Relaxed structures: F-43m ZnSe(110) on I23 Bi12SiO20(110)

6 cells of ZnSe(110) on 2 of Bi12SiO20(110), with [1-1-1] along [001]; the film is strained by +3.0% and +3.0% in the plane and −1.8% along its normal. The learned potential PET-MAD placed the film on the substrate, for up to three pairs of terminations. DFT then relaxed up to 6 Å on each side of the interface, with the rest of the substrate held and the rest of the film rigid, and the same atoms of each slab alone.

The interface (72 Bi, 120 O, 60 Se, 6 Si and 60 Zn atoms), relaxed in r2SCAN+rVV10:
318
Lattice="5.814 8.2222 0 -11.6279 8.2222 0 0 0 53.76" pbc="T T F"
Bi -8.158 11.415 6.679
Bi 0.563 11.415 6.679
O -10.034 10.111 6.972
O -1.313 10.111 6.972
O 2.06 4.567 7.278
O -0.847 12.789 7.278
O -6.805 7.924 7.362
O 1.916 7.924 7.362
O -1.049 3.575 7.497
O -3.956 11.798 7.497
Bi -8.961 8.337 7.83
Bi -0.24 8.337 7.83
Bi -2.136 5.397 7.874
Bi -5.043 13.619 7.874
O -3.863 4.258 8.023
O -6.77 12.48 8.023
Bi 0.708 3.273 8.485
O -7.983 10.15 8.469
O 0.738 10.15 8.469
Bi -2.199 11.495 8.485
Bi -6.007 6.467 8.6
Bi 2.714 6.467 8.6
O -3.459 7.287 8.737
O -6.366 15.509 8.737
Bi -5.758 10.012 8.963
Bi 2.963 10.012 8.963
O -8.087 5.914 9.121
O 0.634 5.914 9.121
O -9.971 8.286 9.89
O -1.25 8.286 9.89
O -0.622 1.466 9.999
O -1.805 5.017 9.959
Si -2.925 8.161 9.992
O -3.529 9.688 9.999
O -4.712 13.239 9.959
Si -5.832 16.383 9.992
O -6.33 8.221 10.059
O 2.391 8.221 10.059
O -3.435 2.652 10.833
O -6.342 10.874 10.833
Bi -3.665 4.82 11.129
Bi -0.098 6.056 11.054
Bi -6.572 13.043 11.129
Bi -3.005 14.278 11.054
O -3.322 7.436 11.412
Bi -8.823 10.217 11.361
Bi -0.102 10.217 11.361
O -6.229 15.659 11.412
O 0.613 4.079 11.628
O -2.294 12.301 11.628
O -6.443 6.166 11.876
O 2.278 6.166 11.876
Bi -5.858 8.155 12.171
Bi 2.863 8.155 12.171
Bi -0.752 2.686 12.377
Bi -3.659 10.908 12.377
O -7.989 8.681 12.525
O 0.732 8.681 12.525
O -2.28 4.747 12.713
O -5.187 12.969 12.713
O 1.147 1.623 12.817
O -1.76 9.845 12.817
O -8.094 11.727 12.764
O 0.627 11.727 12.764
Bi -10.707 7.75 13.518
Bi -1.986 7.75 13.518
Bi -6.566 4.822 13.616
Bi 2.155 4.822 13.616
O -4.667 5.734 14.317
O 4.054 5.734 14.317
O -0.579 3.543 14.421
O -3.687 8.611 14.37
O 5.034 8.611 14.37
O -3.486 11.766 14.421
O -6.594 7.695 14.609
O 2.127 7.695 14.609
Bi -3.031 4.297 14.756
Bi -5.938 12.519 14.756
Bi -7.8 9.528 14.962
Bi 0.921 9.528 14.962
O -9.501 8.36 15.282
O -0.78 8.36 15.282
O -2.175 6.062 15.47
O -5.082 14.285 15.47
O 2.357 3.333 15.78
Bi -4.893 7.388 15.78
Bi 3.828 7.388 15.78
O -0.55 11.555 15.78
Bi -0.044 2.27 15.987
Bi -2.951 10.492 15.987
Bi -0.044 6.019 16.103
Bi -2.951 14.242 16.103
O -2.175 1.701 16.265
O -5.082 9.923 16.265
Si -5.814 4.111 17.127
O -4.164 4.111 17.127
O -0.535 4.111 17.127
Si 2.907 4.111 17.127
O -6.364 5.667 17.127
O 2.357 5.667 17.127
O -7.574 9.088 17.127
O 1.147 9.088 17.127
O -7.071 12.333 17.127
O -3.442 12.333 17.127
O -9.3 6.739 17.989
O -0.579 6.739 17.989
Bi -5.938 10.187 18.151
Bi 2.783 10.187 18.151
Bi -9.473 8.937 18.267
Bi -0.752 8.937 18.267
O 2.357 3.333 18.474
Bi -3.031 6.071 18.474
O -0.55 11.555 18.474
Bi -5.938 14.294 18.474
O -5.187 8.193 18.784
O 3.534 8.193 18.784
O -0.579 2.051 18.972
O -3.486 10.273 18.972
Bi -0.044 4.044 19.292
Bi -2.951 12.266 19.292
Bi -6.566 6.797 19.498
Bi 2.155 6.797 19.498
O -2.175 4.57 19.645
O -5.082 12.792 19.645
O -8.094 8.858 19.834
O 0.627 8.858 19.834
O -4.667 5.734 19.937
O 4.054 5.734 19.937
O -2.28 7.616 19.884
O -5.187 15.838 19.884
Bi -4.893 3.639 20.638
Bi -7.8 11.861 20.638
Bi -0.752 0.711 20.736
Bi -3.659 8.933 20.736
O 1.147 1.623 21.437
O -1.76 9.845 21.437
O 2.127 4.5 21.49
O -6.393 7.654 21.541
O 2.328 7.654 21.541
O -0.78 12.722 21.49
O -0.78 3.584 21.729
O -3.687 11.806 21.729
Bi -8.845 8.408 21.877
Bi -0.124 8.408 21.877
Bi -1.986 5.417 22.083
Bi -4.893 13.639 22.083
O -3.68 4.21 22.376
O -6.559 12.428 22.398
O -3.531 7.487 22.742
O -7.981 10.137 22.664
O 0.693 10.182 22.655
O 5.208 7.441 22.827
Bi 0.946 3.297 22.893
Bi -1.98 11.504 22.89
Bi -5.855 6.377 23.127
Bi 2.783 6.367 23.126
Bi 2.803 10.15 23.181
O 0.645 5.878 23.33
Bi -5.843 10.123 23.256
O -7.954 5.845 23.494
Si -2.987 8.152 24.14
O -1.855 5.013 24.213
O -10.02 8.025 24.181
O -1.346 8.061 24.154
O 2.33 8.234 24.223
O -4.622 13.232 24.233
Si -5.848 16.323 24.211
O -0.466 1.488 24.255
O -3.463 9.715 24.277
O -6.263 8.205 24.406
O -3.098 2.571 25.166
Bi -0.278 6.135 25.224
O -6.241 10.882 25.151
Bi -3.211 14.447 25.27
O -3.577 7.254 25.377
Bi -6.582 13.127 25.44
O 0.411 3.975 25.529
O 5.162 7.385 25.527
Bi -3.44 4.639 25.72
Bi -0.499 9.86 25.798
O 2.233 6.046 25.943
Bi -8.445 9.934 25.896
O -2.395 12.372 26.159
Bi -0.709 2.336 26.283
O -6.258 6.14 26.276
Bi -5.397 8.027 26.419
Bi 2.662 8.052 26.352
O 0.603 8.362 26.675
Bi -4.035 11.131 26.741
O 0.489 11.632 26.701
O -8.124 11.89 26.719
O -5.118 12.968 26.908
O 1.309 2.045 27.026
O -1.838 4.481 27.131
Bi 1.652 4.357 27.378
O -7.38 8.924 27.39
O -1.88 9.831 27.368
Bi -0.883 12.815 27.608
Zn -2.287 4.758 29.023
Se -3.552 6.916 29.087
Zn -2.095 8.985 29.075
Se -9.391 6.949 29.234
Se -3.544 2.636 29.26
Zn -7.91 8.905 29.256
Se 2.507 6.89 29.417
Se -3.495 11.127 29.555
Se -9.016 11.078 29.735
Zn 3.502 9.01 30.008
Zn -7.947 13.149 30.11
Zn -2.513 13.268 30.128
Se -0.636 4.864 31.082
Se -0.607 8.93 31.127
Zn -4.792 6.949 31.191
Zn 0.785 6.887 31.226
Se -6.335 8.906 31.223
Zn 0.879 10.927 31.241
Zn -4.798 15.24 31.311
Se -0.423 0.803 31.424
Zn 0.867 2.934 31.387
Se -6.265 4.866 31.36
Zn -5.026 10.953 31.429
Se -6.144 13.155 31.573
Se -3.449 2.799 33.243
Zn -1.985 4.851 33.19
Se -3.411 6.899 33.238
Se 2.326 6.927 33.225
Zn -1.972 8.929 33.207
Zn -7.778 8.98 33.231
Se -9.179 6.931 33.304
Zn 3.769 8.975 33.32
Se -9.224 11.041 33.331
Se -3.393 10.992 33.29
Zn -1.998 13.066 33.307
Zn -7.877 13.118 33.355
Se -0.511 0.744 35.224
Zn 0.904 2.799 35.225
Se -6.325 4.855 35.224
Se -0.511 4.855 35.224
Zn -4.91 6.91 35.225
Zn 0.904 6.91 35.225
Se -6.325 8.966 35.224
Se -0.511 8.966 35.224
Zn -4.91 11.021 35.225
Zn 0.904 11.021 35.225
Se -6.325 13.077 35.224
Zn -4.91 15.133 35.225
Se -3.418 2.8 37.183
Zn -2.003 4.855 37.184
Se -9.232 6.911 37.183
Se -3.418 6.911 37.183
Se 2.396 6.911 37.183
Zn -7.817 8.966 37.184
Zn -2.003 8.966 37.184
Zn 3.811 8.966 37.184
Se -9.232 11.022 37.183
Se -3.418 11.022 37.183
Zn -7.817 13.077 37.184
Zn -2.003 13.077 37.184
Se -0.511 0.744 39.142
Zn 0.904 2.799 39.143
Se -6.325 4.855 39.142
Se -0.511 4.855 39.142
Zn -4.91 6.91 39.143
Zn 0.904 6.91 39.143
Se -6.325 8.966 39.142
Se -0.511 8.966 39.142
Zn -4.91 11.021 39.143
Zn 0.904 11.021 39.143
Se -6.325 13.077 39.142
Zn -4.91 15.133 39.143
Se -3.418 2.8 41.102
Zn -2.003 4.855 41.102
Se -9.232 6.911 41.102
Se -3.418 6.911 41.102
Se 2.396 6.911 41.102
Zn -7.817 8.966 41.102
Zn -2.003 8.966 41.102
Zn 3.811 8.966 41.102
Se -9.232 11.022 41.102
Se -3.418 11.022 41.102
Zn -7.817 13.077 41.102
Zn -2.003 13.077 41.102
Zn 0.895 2.793 43.039
Zn -4.919 6.904 43.039
Zn 0.895 6.904 43.039
Zn -4.919 11.015 43.039
Zn 0.895 11.015 43.039
Zn -4.919 15.126 43.039
Se -0.525 0.739 43.07
Se -6.339 4.85 43.07
Se -0.525 4.85 43.07
Se -6.339 8.961 43.07
Se -0.525 8.961 43.07
Se -6.339 13.072 43.07
Se -3.415 2.79 45.013
Se -9.229 6.901 45.013
Se -3.415 6.901 45.013
Se 2.399 6.901 45.013
Se -9.229 11.012 45.013
Se -3.415 11.012 45.013
Zn -2.003 4.845 45.08
Zn -7.817 8.956 45.08
Zn -2.003 8.956 45.08
Zn 3.811 8.956 45.08
Zn -7.817 13.067 45.08
Zn -2.003 13.067 45.08
Zn 0.485 2.788 46.478
Zn -5.329 6.899 46.478
Zn 0.485 6.899 46.478
Zn -5.329 11.011 46.478
Zn 0.485 11.011 46.478
Zn -5.329 15.122 46.478
Se -0.61 0.733 47.078
Se -6.424 4.844 47.078
Se -0.61 4.844 47.078
Se -6.424 8.955 47.078
Se -0.61 8.955 47.078
Se -6.424 13.066 47.078

The strained slab of F-43m ZnSe(110) alone (60 Se and 60 Zn atoms), relaxed in r2SCAN+rVV10:
120
Lattice="5.814 8.2222 0 -11.6279 8.2222 0 0 0 32" pbc="T T F"
Se -3.525 2.803 7.083
Se -9.339 6.914 7.082
Se -3.524 6.915 7.085
Se 2.289 6.914 7.083
Se -9.339 11.025 7.084
Se -3.525 11.026 7.082
Zn -2.428 4.859 7.684
Zn 3.387 4.859 7.683
Zn -8.241 8.97 7.682
Zn -2.427 8.97 7.683
Zn 3.387 8.969 7.682
Zn -2.427 13.081 7.682
Zn 0.9 2.802 9.086
Zn -4.914 6.914 9.086
Zn 0.901 6.913 9.086
Zn -4.913 11.024 9.085
Zn 0.9 11.024 9.085
Zn -4.913 15.135 9.085
Se -0.514 0.746 9.151
Se -6.327 4.858 9.151
Se -0.514 4.857 9.152
Se -6.328 8.969 9.152
Se -0.513 8.969 9.151
Se -6.328 13.079 9.151
Se -3.436 2.799 11.094
Zn -2.014 4.855 11.128
Se -9.25 6.91 11.094
Se -3.436 6.911 11.094
Se 2.379 6.911 11.094
Zn -7.827 8.966 11.128
Zn -2.013 8.966 11.128
Zn 3.801 8.967 11.128
Se -9.25 11.021 11.094
Se -3.436 11.022 11.094
Zn -7.827 13.077 11.128
Zn -2.013 13.078 11.128
Se -0.509 0.74 13.063
Zn 0.906 2.795 13.064
Se -6.323 4.851 13.063
Se -0.509 4.851 13.063
Zn -4.908 6.906 13.064
Zn 0.906 6.906 13.064
Se -6.323 8.962 13.063
Se -0.509 8.962 13.063
Zn -4.908 11.018 13.064
Zn 0.906 11.018 13.064
Se -6.323 13.073 13.063
Zn -4.908 15.129 13.064
Se -3.416 2.796 15.023
Zn -2.001 4.851 15.023
Se -9.23 6.907 15.023
Se -3.416 6.907 15.023
Se 2.398 6.907 15.023
Zn -7.815 8.962 15.023
Zn -2.001 8.962 15.023
Zn 3.813 8.962 15.023
Se -9.23 11.018 15.023
Se -3.416 11.018 15.023
Zn -7.815 13.073 15.023
Zn -2.001 13.073 15.023
Se -0.509 0.74 16.982
Zn 0.906 2.795 16.982
Se -6.323 4.851 16.982
Se -0.509 4.851 16.982
Zn -4.908 6.906 16.982
Zn 0.906 6.906 16.982
Se -6.323 8.962 16.982
Se -0.509 8.962 16.982
Zn -4.908 11.018 16.982
Zn 0.906 11.018 16.982
Se -6.323 13.073 16.982
Zn -4.908 15.129 16.982
Se -3.416 2.796 18.941
Zn -2.001 4.851 18.941
Se -9.23 6.907 18.941
Se -3.416 6.907 18.941
Se 2.398 6.907 18.941
Zn -7.815 8.962 18.941
Zn -2.001 8.962 18.941
Zn 3.813 8.962 18.941
Se -9.23 11.018 18.941
Se -3.416 11.018 18.941
Zn -7.815 13.073 18.941
Zn -2.001 13.073 18.941
Se -0.523 0.735 20.909
Zn 0.897 2.789 20.878
Se -6.337 4.846 20.909
Se -0.523 4.846 20.909
Zn -4.917 6.9 20.878
Zn 0.897 6.9 20.878
Se -6.337 8.957 20.909
Se -0.523 8.957 20.909
Zn -4.917 11.011 20.878
Zn 0.897 11.011 20.878
Se -6.337 13.068 20.909
Zn -4.917 15.122 20.878
Se -3.414 2.786 22.852
Zn -2.002 4.841 22.919
Se -9.228 6.897 22.852
Se -3.414 6.897 22.852
Se 2.4 6.897 22.852
Zn -7.816 8.952 22.919
Zn -2.002 8.952 22.919
Zn 3.812 8.952 22.919
Se -9.228 11.008 22.852
Se -3.414 11.008 22.852
Zn -7.816 13.063 22.919
Zn -2.002 13.063 22.919
Zn 0.487 2.784 24.317
Zn -5.327 6.896 24.317
Zn 0.487 6.896 24.317
Zn -5.327 11.007 24.317
Zn 0.487 11.007 24.317
Zn -5.327 15.118 24.317
Se -0.609 0.729 24.918
Se -6.423 4.84 24.918
Se -0.609 4.84 24.918
Se -6.423 8.951 24.918
Se -0.609 8.951 24.918
Se -6.423 13.062 24.918
